Relaxed crystal structures

Sr2Rh3Ir2B4 (Fmmm), relaxed in r2SCAN:
{"group": "Fmmm", "cell": {"a": 5.532, "b": 10.112, "c": 11.29}, "sites": [["Sr", "8i", 0, 0, 0.3579], ["Rh", "4a", 0, 0, 0], ["Rh", "8e", 0.25, 0.25, 0], ["Ir", "8f", 0.25, 0.25, 0.25], ["B", "16m", 0, 0.1629, 0.1304]]}

Rh2B (Pnnm), relaxed in r2SCAN:
{"group": "Pnnm", "cell": {"a": 4.563, "b": 4.95, "c": 3.168}, "sites": [["B", "2a", 0, 0, 0], ["Rh", "4g", 0.3837, 0.2438, 0]]}

Rh2B (Pbcn), relaxed in r2SCAN:
{"group": "Pbcn", "cell": {"a": 4.953, "b": 5.624, "c": 5.134}, "sites": [["B", "4c", 0, 0.1512, 0.25], ["Rh", "8d", 0.2411, 0.4055, 0.4348]]}

Ir4B3 (Fmm2), relaxed in r2SCAN:
{"group": "Fmm2", "cell": {"a": 5.628, "b": 5.695, "c": 9.951}, "sites": [["Ir", "8d", 0.2493, 0, 0.1667], ["Ir", "8b", 0.25, 0.25, 0.4195], ["B", "4a", 0, 0, 0.4988], ["B", "8c", 0, 0.2559, 0.2573]]}

SrRh2B2 (I4/mmm), relaxed in PBEsol:
{"group": "I4/mmm", "cell": {"a": 3.863, "c": 10.454}, "sites": [["Sr", "2a", 0, 0, 0], ["Rh", "4d", 0, 0.5, 0.25], ["B", "4e", 0, 0, 0.3276]]}

SrRh2B3 (I4/mmm), relaxed in PBEsol:
{"group": "I4/mmm", "cell": {"a": 3.938, "c": 10.217}, "sites": [["Sr", "2a", 0, 0, 0], ["Rh", "4d", 0, 0.5, 0.25], ["B", "4e", 0, 0, 0.3403], ["B", "2b", 0, 0, 0.5]]}

SrRh4B4 (Cmmm), relaxed in PBEsol:
{"group": "Cmmm", "cell": {"a": 3.822, "b": 16.198, "c": 3.919}, "sites": [["Sr", "2a", 0, 0, 0], ["Rh", "4i", 0, 0.3422, 0], ["Rh", "4j", 0, 0.1649, 0.5], ["B", "4i", 0, 0.2117, 0], ["B", "4j", 0, 0.3916, 0.5]]}

Sr2Rh4IrB4 (Fmmm), relaxed in r2SCAN:
{"group": "Fmmm", "cell": {"a": 5.537, "b": 10.055, "c": 11.25}, "sites": [["Sr", "8i", 0, 0, 0.3558], ["Ir", "4a", 0, 0, 0], ["Rh", "8e", 0.25, 0.25, 0], ["Rh", "8f", 0.25, 0.25, 0.25], ["B", "16m", 0, 0.1624, 0.1285]]}

Sr2Rh5B4 (Cmmm), relaxed in PBEsol:
{"group": "Cmmm", "cell": {"a": 5.501, "b": 9.613, "c": 5.842}, "sites": [["Sr", "4l", 0, 0.5, 0.2529], ["Rh", "2a", 0, 0, 0], ["Rh", "4e", 0.25, 0.25, 0], ["Rh", "4f", 0.25, 0.25, 0.5], ["B", "8n", 0, 0.1634, 0.2514]]}

Sr2Rh4B3 (C2), relaxed in r2SCAN:
{"group": "C2", "cell": {"a": 5.941, "b": 9.631, "c": 5.988, "beta": 121.85}, "sites": [["Sr", "2a", 0, 0, 0], ["Sr", "2b", 0, 0.7472, 0.5], ["Rh", "4c", 0.627, -0.006, 0.27], ["Rh", "4c", 0.1462, 0.2455, 0.7763], ["B", "2a", 0, 0.3295, 0], ["B", "2b", 0, 0.081, 0.5], ["B", "2b", 0, 0.4059, 0.5]]}

Sr2Rh3Ir2B4 (F222), relaxed in r2SCAN:
{"group": "F222", "cell": {"a": 5.532, "b": 10.082, "c": 11.267}, "sites": [["Sr", "8g", 0, 0, 0.3568], ["Ir", "4a", 0, 0, 0], ["Rh", "8h", 0.25, 0.25, -0.001], ["Ir", "4c", 0.25, 0.25, 0.25], ["Rh", "4d", 0.25, 0.25, 0.75], ["B", "16k", 0.0042, 0.1613, 0.1297]]}

Sr2Rh3Ir2B4 (Cmmm), relaxed in r2SCAN:
{"group": "Cmmm", "cell": {"a": 5.558, "b": 10.109, "c": 11.332}, "sites": [["Sr", "2a", 0, 0, 0], ["Sr", "4l", 0, 0.5, 0.2256], ["Sr", "2c", 0.5, 0, 0.5], ["Rh", "4k", 0, 0, 0.3706], ["Rh", "8m", 0.25, 0.25, 0.3737], ["Ir", "8m", 0.25, 0.25, 0.1245], ["B", "4i", 0, 0.3249, 0], ["B", "8n", 0, 0.1607, 0.2432], ["B", "4j", 0, 0.1657, 0.5]]}

Sr2Rh3Ir2B4 (Fddd), relaxed in r2SCAN:
{"group": "Fddd", "origin": 1, "cell": {"a": 5.742, "b": 9.639, "c": 22.708}, "sites": [["Sr", "16g", 0, 0, 0.0702], ["Rh", "8b", 0, 0, 0.5], ["Rh", "16g", 0, 0, 0.2488], ["Ir", "16g", 0, 0, 0.6248], ["B", "32h", 0.0049, 0.3297, 0.0652]]}
